Relaxed structures from a DFT study of Br on Se's site in free-standing monolayer 1T-PtSe2

They can include metastable forms and reference structures, such as a clean host or a free molecule. Learned potentials proposed many of the starting structures, and made any amorphous part.

A slab (BrPt25Se49, charge +1), relaxed in HSE06:
75
Lattice="18.4601 0 0 -9.23 15.9869 0 0 0 19" pbc="T T F"
Se 9.234 7.458 8.046
Se 1.848 1.065 8.135
Se 5.534 1.053 8.097
Se 9.235 1.052 8.08
Se 12.937 1.053 8.096
Se 16.624 1.066 8.137
Se 3.638 4.226 8.132
Se 14.834 4.225 8.134
Se 0.005 4.255 8.138
Se 7.376 4.253 8.061
Se 11.093 4.253 8.06
Se -1.827 7.454 8.096
Se 1.837 7.454 8.098
Se 5.53 7.451 8.062
Se 12.94 7.451 8.06
Se -3.677 10.661 8.08
Se 0.005 10.657 8.102
Se 3.688 10.66 8.081
Se 7.388 10.669 8.062
Se 11.081 10.669 8.06
Se -5.528 13.865 8.097
Se -1.839 13.851 8.102
Se 1.849 13.851 8.102
Se 5.539 13.866 8.097
Se 9.235 13.921 8.131
Pt 5.543 3.196 9.384
Pt 9.235 3.195 9.365
Pt 12.928 3.197 9.383
Pt -3.688 6.39 9.383
Pt 0.005 6.397 9.421
Pt 3.698 6.39 9.385
Pt 7.389 6.392 9.357
Pt 11.08 6.392 9.355
Pt -5.533 9.589 9.365
Pt -1.842 9.59 9.396
Pt 1.852 9.59 9.397
Pt 5.543 9.589 9.367
Pt 9.235 9.589 9.356
Pt -7.38 12.786 9.384
Pt -3.686 12.785 9.396
Pt 0.005 12.786 9.405
Pt 3.697 12.786 9.396
Pt 7.391 12.786 9.384
Pt -5.528 15.981 9.421
Pt -1.839 15.984 9.396
Pt 1.85 15.984 9.395
Pt 5.538 15.982 9.421
Pt 9.236 15.961 9.449
Pt 1.871 3.205 9.45
Pt 16.6 3.205 9.453
Se 3.72 2.13 10.729
Se 7.392 2.145 10.675
Se 11.08 2.146 10.673
Se 14.748 2.13 10.73
Se -1.854 5.346 10.73
Se 1.864 5.345 10.729
Se 5.557 5.334 10.683
Se 9.235 5.333 10.657
Se 12.912 5.335 10.682
Se -3.702 8.516 10.674
Se 0.005 8.533 10.71
Se 3.712 8.517 10.676
Se 7.395 8.52 10.659
Se 11.075 8.52 10.657
Se -5.546 11.711 10.674
Se -1.846 11.717 10.702
Se 1.857 11.718 10.702
Se 5.557 11.711 10.675
Se 9.235 11.705 10.682
Se -7.368 14.897 10.728
Se -3.679 14.913 10.71
Se 0.006 14.925 10.702
Se 3.689 14.914 10.709
Se 7.379 14.897 10.728
Br 0.01 2.126 10.954

A slab (BrPt25Se49, net moment 1 μB), relaxed in HSE06:
75
Lattice="18.4601 0 0 -9.23 15.9869 0 0 0 19" pbc="T T F"
Se 14.63 4.338 7.9
Se 9.224 1.057 8.02
Se 12.94 1.051 8.021
Se 7.357 4.264 8.017
Se 11.039 4.267 7.98
Se -1.829 7.444 8.021
Se 5.513 7.45 8.039
Se 9.2 7.473 8.002
Se 12.895 7.482 7.98
Se 0.008 10.649 8.036
Se -3.692 10.659 8.02
Se 3.687 10.655 8.041
Se 7.376 10.677 8.039
Se 11.057 10.672 8.016
Se -1.843 13.848 8.042
Se 1.853 13.845 8.036
Se 5.525 1.051 8.072
Se 16.676 1.05 8.127
Se 0.04 4.21 8.127
Se 3.617 4.219 8.122
Se 1.845 7.446 8.058
Se -5.536 13.866 8.071
Se 5.546 13.856 8.058
Se 9.226 13.934 8.122
Se 1.858 1.053 8.159
Pt 11.08 -0.001 9.321
Pt 9.219 3.196 9.31
Pt 12.899 3.211 9.278
Pt 16.559 3.224 9.295
Pt 7.373 6.394 9.325
Pt 11.058 6.4 9.285
Pt 14.74 6.4 9.277
Pt -1.847 9.581 9.321
Pt 1.844 9.585 9.347
Pt 5.532 9.59 9.339
Pt 9.221 9.594 9.325
Pt 12.913 9.594 9.31
Pt -3.684 12.778 9.346
Pt 0.005 12.781 9.338
Pt 3.693 12.787 9.347
Pt -1.837 15.978 9.346
Pt 14.773 0.004 9.361
Pt 5.54 3.19 9.359
Pt -0.005 6.381 9.361
Pt 3.684 6.384 9.367
Pt -7.381 12.784 9.358
Pt 7.384 12.794 9.367
Pt -5.516 15.969 9.418
Pt 1.882 3.179 9.481
Pt -9.201 15.957 9.481
Se 7.394 2.13 10.638
Se 11.072 2.139 10.607
Se 14.741 2.174 10.598
Se -1.901 5.323 10.598
Se 9.229 5.33 10.606
Se 12.899 5.337 10.578
Se -3.705 8.518 10.607
Se -0.014 8.527 10.643
Se 3.695 8.521 10.645
Se 7.384 8.521 10.633
Se 11.07 8.519 10.606
Se -5.536 11.707 10.637
Se -1.842 11.705 10.635
Se 1.846 11.719 10.646
Se 5.54 11.716 10.645
Se 0.013 14.918 10.635
Se 3.68 14.925 10.643
Se 3.763 2.112 10.735
Se 1.839 5.349 10.708
Se 5.55 5.326 10.658
Se 9.234 11.707 10.658
Se -7.337 14.861 10.735
Se -3.652 14.893 10.677
Se 7.359 14.909 10.708
Br 0.278 1.966 11.1

A slab (BrPt25Se49, net moment 1 μB), relaxed in HSE06:
75
Lattice="18.4601 0 0 -9.23 15.9869 0 0 0 19" pbc="T T F"
Se 3.833 4.345 7.898
Se 5.519 1.057 8.02
Se 9.235 1.063 8.019
Se 7.421 4.273 7.98
Se 11.103 4.27 8.017
Se 1.829 7.449 8.02
Se 5.565 7.488 7.98
Se 9.261 7.478 8.003
Se 12.947 7.455 8.04
Se -3.687 10.661 8.041
Se -0.008 10.654 8.035
Se 3.692 10.664 8.019
Se 7.404 10.678 8.017
Se 11.084 10.683 8.04
Se -1.853 13.85 8.035
Se 1.843 13.853 8.04
Se 1.783 1.055 8.128
Se 12.935 1.056 8.07
Se -0.041 4.214 8.128
Se 14.843 4.224 8.122
Se -1.845 7.451 8.058
Se -5.546 13.861 8.058
Se 5.536 13.872 8.07
Se 9.234 13.941 8.123
Se 16.602 1.059 8.159
Pt 7.379 0.004 9.321
Pt 1.9 3.228 9.296
Pt 5.562 3.216 9.277
Pt 9.241 3.201 9.31
Pt 3.72 6.406 9.277
Pt 7.402 6.405 9.286
Pt 11.087 6.399 9.325
Pt -5.532 9.596 9.34
Pt -1.844 9.59 9.347
Pt 1.848 9.586 9.321
Pt 5.547 9.6 9.31
Pt 9.239 9.599 9.326
Pt -3.693 12.793 9.347
Pt -0.005 12.787 9.337
Pt 3.684 12.783 9.345
Pt 1.837 15.983 9.345
Pt 3.687 0.009 9.361
Pt 12.92 3.195 9.358
Pt -3.683 6.39 9.368
Pt 0.006 6.385 9.361
Pt -7.384 12.8 9.368
Pt 7.382 12.79 9.358
Pt 5.516 15.974 9.417
Pt 16.578 3.184 9.482
Pt 9.2 15.963 9.482
Se 7.388 2.144 10.607
Se 11.066 2.135 10.637
Se 3.719 2.18 10.598
Se 1.901 5.328 10.598
Se 5.561 5.342 10.577
Se 9.231 5.335 10.606
Se -3.695 8.526 10.646
Se 0.014 8.532 10.643
Se 3.705 8.524 10.607
Se 7.39 8.525 10.606
Se 11.076 8.526 10.634
Se -5.54 11.721 10.646
Se -1.845 11.724 10.646
Se 1.842 11.711 10.634
Se 5.536 11.713 10.637
Se -3.68 14.93 10.643
Se -0.013 14.924 10.634
Se 14.697 2.118 10.735
Se 12.91 5.331 10.659
Se -1.839 5.354 10.708
Se 9.226 11.712 10.659
Se -7.359 14.915 10.708
Se 3.652 14.898 10.676
Se 7.336 14.867 10.735
Br -0.281 1.97 11.102

A slab (BrPt25Se49, charge -1), relaxed in HSE06:
75
Lattice="18.4601 0 0 -9.23 15.9869 0 0 0 19" pbc="T T F"
Se 4.129 4.509 7.733
Se 7.451 4.274 8.021
Se 5.586 7.503 8.02
Se 5.51 1.051 8.06
Se 9.237 1.063 8.08
Se 11.111 4.268 8.096
Se -1.862 7.437 8.132
Se 1.824 7.435 8.061
Se 12.951 7.447 8.129
Se 9.281 7.484 8.072
Se -3.697 10.649 8.113
Se -0.021 10.641 8.085
Se 3.698 10.657 8.079
Se 7.411 10.676 8.093
Se 11.085 10.68 8.128
Se -5.561 13.845 8.129
Se -1.866 13.837 8.084
Se 1.837 13.844 8.096
Se 1.737 1.042 8.223
Se 12.933 1.05 8.162
Se -0.072 4.175 8.226
Se 14.842 4.21 8.226
Se 5.534 13.865 8.16
Se 9.227 13.936 8.221
Se 16.584 1.045 8.278
Pt 1.856 3.199 9.347
Pt 5.582 3.224 9.285
Pt 3.743 6.411 9.285
Pt 7.409 6.403 9.328
Pt 3.676 0.015 9.412
Pt 7.37 -0.001 9.364
Pt 9.247 3.195 9.378
Pt 0.009 6.366 9.415
Pt 11.089 6.393 9.408
Pt -5.532 9.59 9.424
Pt -1.846 9.579 9.412
Pt 1.844 9.572 9.364
Pt 5.55 9.599 9.376
Pt 9.241 9.596 9.406
Pt -3.699 12.787 9.411
Pt -0.014 12.776 9.387
Pt 3.673 12.771 9.412
Pt 7.371 12.779 9.45
Pt 1.825 15.971 9.413
Pt 12.912 3.183 9.453
Pt -3.683 6.378 9.461
Pt -7.389 12.797 9.458
Pt 5.498 15.958 9.522
Pt 16.559 3.163 9.602
Pt 9.177 15.947 9.598
Se 3.715 2.217 10.58
Se 1.937 5.298 10.581
Se 5.56 5.336 10.586
Se 7.381 2.127 10.663
Se 11.065 2.106 10.731
Se 9.223 5.325 10.668
Se -3.69 8.522 10.727
Se 0.021 8.521 10.693
Se 3.692 8.517 10.663
Se 7.383 8.514 10.666
Se 11.075 8.521 10.719
Se -5.536 11.719 10.725
Se -1.846 11.719 10.705
Se 1.828 11.695 10.685
Se 5.516 11.718 10.728
Se 9.218 11.705 10.748
Se -3.683 14.933 10.691
Se -0.029 14.91 10.685
Se -1.827 5.349 10.793
Se 12.904 5.32 10.752
Se 7.306 14.84 10.847
Se -7.352 14.919 10.789
Se 3.624 14.875 10.758
Se 14.664 2.094 10.85
Br -0.395 1.895 11.267

A slab (BrPt25Se49, charge -1), relaxed in HSE06:
75
Lattice="18.4601 0 0 -9.23 15.9869 0 0 0 19" pbc="T T F"
Se 14.339 4.511 7.737
Se 11.013 4.278 8.024
Se 12.877 7.508 8.024
Se 9.226 1.066 8.084
Se 12.952 1.054 8.062
Se 7.352 4.272 8.097
Se -1.821 7.44 8.062
Se 1.865 7.443 8.131
Se 5.513 7.452 8.13
Se 9.183 7.488 8.076
Se 0.023 10.646 8.089
Se -3.695 10.661 8.084
Se 3.7 10.654 8.116
Se 7.379 10.684 8.13
Se 11.052 10.681 8.097
Se -1.834 13.848 8.102
Se 1.868 13.841 8.089
Se 5.563 13.848 8.131
Se 16.723 1.044 8.223
Se 5.531 1.053 8.164
Se 0.073 4.179 8.223
Se 3.621 4.215 8.223
Se -5.531 13.868 8.164
Se 9.237 13.941 8.223
Se 1.879 1.047 8.276
Pt 12.882 3.228 9.288
Pt 16.605 3.203 9.345
Pt 11.055 6.407 9.332
Pt 14.722 6.414 9.288
Pt 11.093 0.004 9.368
Pt 14.787 0.018 9.413
Pt 9.216 3.199 9.381
Pt -0.006 6.37 9.413
Pt 7.374 6.398 9.41
Pt -1.841 9.576 9.368
Pt 1.849 9.583 9.414
Pt 5.535 9.594 9.426
Pt 9.223 9.599 9.41
Pt 12.913 9.603 9.381
Pt -3.67 12.775 9.417
Pt 0.016 12.78 9.393
Pt 3.702 12.791 9.414
Pt -1.822 15.976 9.417
Pt 5.551 3.187 9.454
Pt 3.686 6.382 9.459
Pt -7.368 12.783 9.454
Pt 7.392 12.801 9.459
Pt -5.496 15.963 9.523
Pt 1.904 3.167 9.598
Pt -9.175 15.952 9.598
Se 14.749 2.22 10.582
Se -1.932 5.301 10.582
Se 12.905 5.339 10.588
Se 7.397 2.111 10.733
Se 11.082 2.132 10.666
Se 9.24 5.33 10.67
Se -3.689 8.521 10.666
Se -0.017 8.523 10.694
Se 3.694 8.525 10.728
Se 7.388 8.524 10.722
Se 11.08 8.518 10.67
Se -5.514 11.722 10.733
Se -1.825 11.699 10.69
Se 1.85 11.722 10.709
Se 5.54 11.723 10.728
Se 0.032 14.915 10.69
Se 3.686 14.937 10.694
Se 3.796 2.1 10.849
Se 5.557 5.324 10.751
Se 1.83 5.353 10.79
Se 9.244 11.71 10.752
Se -7.304 14.847 10.849
Se -3.622 14.881 10.762
Se 7.355 14.923 10.79
Br 0.394 1.904 11.263

A slab (BrPt25Se49, charge -2, net moment 1 μB), relaxed in HSE06:
75
Lattice="18.4601 0 0 -9.23 15.9869 0 0 0 19" pbc="T T F"
Se 4.132 4.504 7.576
Se 5.496 1.057 7.925
Se 9.233 1.077 7.916
Se 7.435 4.27 7.875
Se 11.071 4.266 7.917
Se 14.65 4.313 7.861
Se -1.865 7.453 7.888
Se 1.849 7.453 7.851
Se 5.585 7.499 7.853
Se 9.256 7.483 7.897
Se 12.91 7.475 7.908
Se -3.708 10.665 7.91
Se -0.011 10.658 7.876
Se 3.709 10.669 7.895
Se 7.407 10.674 7.919
Se 11.069 10.678 7.936
Se -1.864 13.854 7.903
Se 1.848 13.857 7.908
Se 12.954 1.056 7.976
Se -0.025 4.183 7.991
Se -5.562 13.86 7.978
Se 5.547 13.866 7.99
Se 1.729 1.027 8.137
Se 16.669 1.019 8.146
Se 9.226 13.942 8.066
Pt 5.567 3.223 9.148
Pt 3.733 6.413 9.111
Pt 7.373 0.004 9.204
Pt 1.819 3.187 9.237
Pt 9.238 3.197 9.228
Pt 12.911 3.199 9.241
Pt 0.008 6.38 9.174
Pt 7.399 6.403 9.171
Pt 11.079 6.399 9.215
Pt 14.76 6.395 9.203
Pt -5.538 9.598 9.225
Pt -1.846 9.587 9.188
Pt 1.845 9.583 9.165
Pt 5.546 9.602 9.203
Pt 9.235 9.595 9.23
Pt -3.693 12.791 9.232
Pt -0.007 12.785 9.194
Pt 3.679 12.782 9.232
Pt 1.839 15.983 9.228
Pt 3.678 0.01 9.294
Pt 16.58 3.201 9.28
Pt -7.382 12.789 9.291
Pt 7.369 12.777 9.286
Pt 5.527 15.973 9.341
Pt 9.203 15.913 9.525
Se 1.903 5.323 10.396
Se 5.543 5.344 10.435
Se 7.372 2.121 10.523
Se 3.698 2.22 10.461
Se -1.843 5.348 10.495
Se 9.224 5.333 10.506
Se 12.919 5.336 10.524
Se -3.679 8.527 10.508
Se 0.01 8.53 10.471
Se 3.677 8.523 10.479
Se 7.376 8.519 10.5
Se 11.082 8.525 10.529
Se -1.835 11.713 10.504
Se 1.825 11.703 10.495
Se -3.66 14.919 10.541
Se -0.014 14.913 10.503
Se 11.085 2.105 10.562
Se 14.738 2.158 10.586
Se -5.519 11.713 10.551
Se 5.507 11.72 10.558
Se 9.222 11.7 10.577
Se 3.633 14.892 10.571
Se 7.29 14.822 10.698
Se -7.316 14.863 10.674
Br -0.157 1.601 11.424

A slab (BrPt25Se49, charge -2, net moment 3 μB), relaxed in HSE06:
75
Lattice="18.4601 0 0 -9.23 15.9869 0 0 0 19" pbc="T T F"
Se 5.525 1.076 7.845
Se 9.228 1.08 7.826
Se 12.933 1.076 7.845
Se 3.802 4.331 7.773
Se 7.396 4.277 7.824
Se 11.061 4.277 7.824
Se 14.654 4.332 7.773
Se -1.847 7.45 7.845
Se 1.844 7.451 7.845
Se 5.552 7.471 7.825
Se 9.228 7.464 7.828
Se 12.905 7.471 7.824
Se 7.384 10.644 7.824
Se 11.072 10.645 7.825
Se -3.703 10.656 7.826
Se -0.001 10.656 7.816
Se 3.7 10.656 7.827
Se 9.228 13.731 7.773
Se -5.551 13.866 7.845
Se -1.852 13.862 7.816
Se 1.849 13.861 7.816
Se 5.548 13.866 7.845
Se 1.804 1.093 7.949
Se 16.653 1.093 7.95
Se -0.002 4.22 7.949
Pt 7.381 0.004 9.126
Pt 11.076 0.004 9.126
Pt 5.547 3.207 9.135
Pt 9.229 3.201 9.138
Pt 12.91 3.207 9.134
Pt 3.701 6.405 9.135
Pt 7.385 6.4 9.134
Pt 11.072 6.4 9.133
Pt 14.756 6.405 9.134
Pt -5.539 9.596 9.138
Pt -1.847 9.594 9.126
Pt 1.844 9.594 9.127
Pt 5.536 9.596 9.138
Pt 9.229 9.593 9.134
Pt -3.695 12.794 9.126
Pt -0.002 12.793 9.115
Pt 3.691 12.794 9.127
Pt 7.382 12.781 9.134
Pt 11.074 12.781 9.135
Pt 3.686 0.006 9.168
Pt 14.771 0.007 9.168
Pt 1.863 3.212 9.21
Pt 16.594 3.212 9.212
Pt -0.002 6.393 9.168
Pt 9.229 15.97 9.211
Se 7.384 2.121 10.445
Se 11.073 2.121 10.445
Se 5.543 5.336 10.435
Se 9.229 5.329 10.438
Se 12.914 5.336 10.435
Se -3.682 8.539 10.445
Se 3.679 8.538 10.446
Se 7.379 8.532 10.439
Se 11.078 8.532 10.438
Se -0.002 8.555 10.442
Se -5.527 11.733 10.445
Se -1.843 11.73 10.42
Se 1.839 11.73 10.421
Se 5.524 11.733 10.445
Se 9.228 11.72 10.435
Se -3.672 14.912 10.442
Se -0.001 14.919 10.42
Se 3.669 14.912 10.442
Se 3.722 2.145 10.456
Se 14.735 2.146 10.456
Se -1.872 5.355 10.456
Se 1.869 5.355 10.456
Se -7.379 14.893 10.455
Se 7.376 14.892 10.456
Br -0.004 2.135 11.227

A slab (BrPt25Se49, charge +1), relaxed in rev-vdW-DF2:
75
Lattice="18.5935 0 0 -9.2967 16.1024 0 0 0 19" pbc="T T F"
Se 9.297 1.065 8.048
Se 7.426 4.289 8.035
Se 11.168 4.289 8.036
Se 5.569 7.507 8.035
Se 9.297 7.514 8.026
Se 13.025 7.506 8.036
Se -3.712 10.739 8.048
Se 3.712 10.739 8.049
Se 7.44 10.747 8.035
Se 11.154 10.747 8.035
Se 1.853 1.078 8.106
Se 5.568 1.065 8.063
Se 13.025 1.065 8.065
Se 16.739 1.078 8.107
Se -0.001 4.288 8.108
Se 3.663 4.263 8.103
Se 14.93 4.263 8.106
Se -1.847 7.511 8.064
Se 1.847 7.511 8.064
Se 0 10.737 8.066
Se -5.576 13.969 8.064
Se -1.858 13.955 8.065
Se 1.858 13.955 8.066
Se 5.575 13.969 8.065
Se 9.296 14.021 8.103
Pt 7.438 0 9.384
Pt 11.155 0 9.386
Pt 1.879 3.233 9.439
Pt 5.575 3.222 9.377
Pt 9.296 3.22 9.362
Pt 13.017 3.223 9.379
Pt 16.714 3.233 9.441
Pt 0 6.447 9.412
Pt 3.72 6.439 9.377
Pt 7.438 6.441 9.358
Pt 11.156 6.441 9.359
Pt 14.874 6.439 9.379
Pt -5.578 9.662 9.362
Pt -1.86 9.663 9.385
Pt 1.861 9.663 9.385
Pt 5.579 9.661 9.362
Pt 9.297 9.661 9.358
Pt -3.719 12.881 9.385
Pt 0 12.882 9.391
Pt 3.719 12.881 9.386
Pt 7.44 12.882 9.377
Pt 11.153 12.883 9.377
Pt -5.575 16.101 9.411
Pt 5.574 16.101 9.413
Pt 9.296 16.08 9.439
Se 3.741 2.146 10.746
Se 14.852 2.146 10.747
Se 7.438 2.161 10.69
Se 11.155 2.161 10.692
Se -1.869 5.389 10.747
Se 1.87 5.389 10.746
Se 5.59 5.374 10.703
Se 9.297 5.372 10.683
Se 13.004 5.375 10.705
Se -3.731 8.583 10.691
Se 0 8.599 10.722
Se 3.732 8.582 10.691
Se 7.442 8.585 10.683
Se 11.152 8.585 10.683
Se -5.59 11.801 10.691
Se -1.865 11.806 10.712
Se 1.864 11.806 10.713
Se 5.59 11.8 10.691
Se 9.297 11.795 10.703
Se -7.426 15.01 10.744
Se -3.711 15.024 10.721
Se -0.001 15.035 10.712
Se 3.71 15.024 10.723
Se 7.425 15.009 10.745
Br 0 2.146 10.974

A slab (BrPt25Se49, net moment 1 μB), relaxed in rev-vdW-DF2:
75
Lattice="18.5935 0 0 -9.2967 16.1024 0 0 0 19" pbc="T T F"
Se 14.761 4.36 7.9
Se 5.569 1.062 8.05
Se 9.295 1.068 8.002
Se 13.038 1.062 8.003
Se 7.418 4.298 7.996
Se 11.13 4.3 7.966
Se -1.838 7.5 8.003
Se 1.86 7.502 8.035
Se 5.56 7.506 8.016
Se 9.277 7.526 7.984
Se 12.997 7.534 7.966
Se -3.715 10.739 8.002
Se 0.01 10.73 8.016
Se 3.718 10.735 8.018
Se 11.143 10.75 7.996
Se 7.436 10.755 8.016
Se 1.869 13.949 8.016
Se -1.853 13.952 8.022
Se 5.589 13.961 8.035
Se 1.874 1.065 8.131
Se 16.793 1.068 8.102
Se 0.034 4.246 8.102
Se 3.651 4.254 8.097
Se -5.572 13.969 8.05
Se 9.298 14.034 8.098
Pt 11.165 0.002 9.327
Pt 9.29 3.221 9.316
Pt 13.005 3.233 9.29
Pt 16.683 3.25 9.305
Pt 7.432 6.442 9.327
Pt 11.146 6.447 9.295
Pt 14.859 6.443 9.29
Pt -5.582 9.667 9.316
Pt -1.857 9.653 9.327
Pt 1.862 9.657 9.348
Pt 5.577 9.662 9.339
Pt 9.293 9.665 9.327
Pt -3.708 12.874 9.35
Pt 0.008 12.877 9.342
Pt 3.724 12.882 9.348
Pt -1.847 16.097 9.349
Pt 14.884 0.005 9.365
Pt 5.583 3.217 9.36
Pt 0 6.43 9.365
Pt 3.716 6.433 9.365
Pt -7.432 12.88 9.36
Pt 7.443 12.889 9.365
Pt -5.555 16.089 9.417
Pt 1.896 3.209 9.47
Pt -9.268 16.076 9.47
Se 11.161 2.158 10.635
Se 14.859 2.187 10.635
Se -1.902 5.361 10.635
Se 9.299 5.37 10.634
Se 13.001 5.376 10.613
Se -3.726 8.578 10.635
Se 11.155 8.584 10.634
Se 7.45 2.148 10.666
Se 1.858 5.39 10.73
Se 5.594 5.368 10.682
Se -0.007 8.59 10.67
Se 3.727 8.585 10.667
Se 7.442 8.586 10.657
Se -5.572 11.797 10.666
Se -1.852 11.794 10.662
Se 1.865 11.805 10.671
Se 5.585 11.803 10.667
Se 9.304 11.795 10.682
Se -3.679 15.006 10.702
Se 0.017 15.03 10.662
Se 3.713 15.034 10.67
Se 7.417 15.019 10.73
Se 3.784 2.13 10.758
Se -7.39 14.981 10.759
Br 0.247 2.003 11.1

A slab (BrPt25Se49, charge -1, net moment 2 μB), relaxed in rev-vdW-DF2:
75
Lattice="18.5935 0 0 -9.2967 16.1024 0 0 0 19" pbc="T T F"
Se 9.297 1.074 7.929
Se 3.814 4.34 7.866
Se 7.448 4.3 7.906
Se 11.146 4.301 7.907
Se 14.78 4.34 7.867
Se -1.858 7.503 7.922
Se 1.857 7.503 7.921
Se 5.588 7.524 7.908
Se 9.297 7.523 7.911
Se 13.006 7.523 7.91
Se -3.724 10.739 7.929
Se 0 10.731 7.923
Se 3.724 10.739 7.927
Se 7.447 10.747 7.926
Se 11.147 10.747 7.927
Se -1.864 13.952 7.935
Se 1.864 13.952 7.934
Se 5.556 1.063 7.953
Se 13.037 1.063 7.953
Se 0 4.24 8.002
Se -5.585 13.962 7.974
Se 5.585 13.962 7.973
Se 9.297 14.031 8.025
Se 1.815 1.055 8.06
Se 16.778 1.055 8.059
Pt 5.586 3.225 9.246
Pt 9.297 3.22 9.249
Pt 13.008 3.225 9.247
Pt 3.726 6.436 9.234
Pt 7.44 6.443 9.236
Pt 11.154 6.443 9.237
Pt 14.868 6.436 9.236
Pt -1.86 9.654 9.245
Pt 1.86 9.654 9.244
Pt 5.582 9.667 9.249
Pt 7.437 -0.002 9.259
Pt 1.894 3.233 9.281
Pt 16.699 3.233 9.28
Pt 0 6.431 9.258
Pt -5.582 9.668 9.251
Pt 9.297 9.663 9.253
Pt -7.435 12.878 9.293
Pt -3.715 12.879 9.271
Pt 0 12.877 9.254
Pt 3.715 12.878 9.269
Pt 7.435 12.878 9.292
Pt -5.577 16.099 9.32
Pt 1.86 16.101 9.259
Pt 5.577 16.099 9.319
Pt 9.296 16.06 9.425
Se 7.434 2.144 10.584
Se 11.159 2.143 10.584
Se 3.739 2.173 10.602
Se 14.855 2.173 10.602
Se -1.876 5.373 10.571
Se 1.876 5.373 10.57
Se 5.586 5.372 10.563
Se 9.296 5.368 10.562
Se 13.007 5.371 10.565
Se -3.719 8.581 10.567
Se 0 8.59 10.572
Se 3.719 8.58 10.565
Se 7.436 8.585 10.569
Se 11.157 8.585 10.571
Se -5.569 11.801 10.6
Se -1.853 11.797 10.58
Se 1.854 11.797 10.579
Se 5.569 11.8 10.598
Se 9.296 11.792 10.607
Se -3.693 15.02 10.61
Se 0 15.026 10.578
Se 3.693 15.019 10.609
Se -7.394 14.989 10.683
Se 7.394 14.989 10.683
Br 0.001 1.871 11.134

A slab (BrPt25Se49, charge -2, net moment 1 μB), relaxed in rev-vdW-DF2:
75
Lattice="18.5935 0 0 -9.2967 16.1024 0 0 0 19" pbc="T T F"
Se 14.534 4.481 7.668
Se 9.294 1.079 7.939
Se 13.05 1.063 7.946
Se 3.802 4.325 7.912
Se 7.436 4.299 7.93
Se 11.125 4.303 7.893
Se -1.857 7.502 7.896
Se 1.871 7.502 7.928
Se 5.58 7.518 7.933
Se 9.277 7.528 7.919
Se 12.986 7.531 7.88
Se -3.731 10.745 7.927
Se 0.009 10.733 7.917
Se 3.731 10.741 7.941
Se 11.136 10.751 7.935
Se -1.86 13.954 7.94
Se 1.874 13.951 7.935
Se 5.553 1.061 7.995
Se 0.024 4.217 8.018
Se 7.445 10.755 7.951
Se -5.584 13.964 8.013
Se 5.598 13.958 7.996
Se 1.824 1.039 8.131
Se 16.828 1.049 8.11
Se 9.301 14.041 8.073
Pt 12.998 3.237 9.211
Pt 16.726 3.226 9.25
Pt -0.005 6.424 9.243
Pt 11.147 6.445 9.221
Pt 14.851 6.446 9.188
Pt -1.859 9.65 9.228
Pt -5.586 9.674 9.249
Pt 1.86 9.653 9.249
Pt 11.166 0.003 9.254
Pt 14.888 0.008 9.327
Pt 1.891 3.22 9.339
Pt 5.586 3.219 9.288
Pt 9.288 3.219 9.264
Pt 3.718 6.431 9.264
Pt 7.433 6.443 9.257
Pt 5.58 9.669 9.271
Pt 9.293 9.664 9.269
Pt -7.426 12.868 9.326
Pt -3.707 12.873 9.285
Pt 0.006 12.876 9.254
Pt 3.72 12.882 9.283
Pt 7.437 12.88 9.328
Pt -1.851 16.098 9.278
Pt -5.566 16.09 9.377
Pt 9.321 16.051 9.509
Se 14.877 2.222 10.54
Se -1.905 5.349 10.497
Se 13.009 5.376 10.524
Se 7.427 2.124 10.628
Se 11.172 2.142 10.587
Se 1.854 5.38 10.591
Se 5.584 5.371 10.596
Se 9.302 5.368 10.566
Se -3.711 8.575 10.555
Se -0.008 8.586 10.559
Se 3.711 8.581 10.582
Se 7.434 8.586 10.591
Se 11.163 8.582 10.564
Se -5.552 11.809 10.634
Se -1.843 11.786 10.577
Se 1.853 11.797 10.585
Se 5.563 11.802 10.624
Se 9.303 11.785 10.636
Se -3.667 15.004 10.644
Se 0.014 15.024 10.58
Se 3.696 15.03 10.611
Se 3.746 2.167 10.66
Se -7.366 14.959 10.747
Se 7.386 14.994 10.72
Br 0.17 1.745 11.332
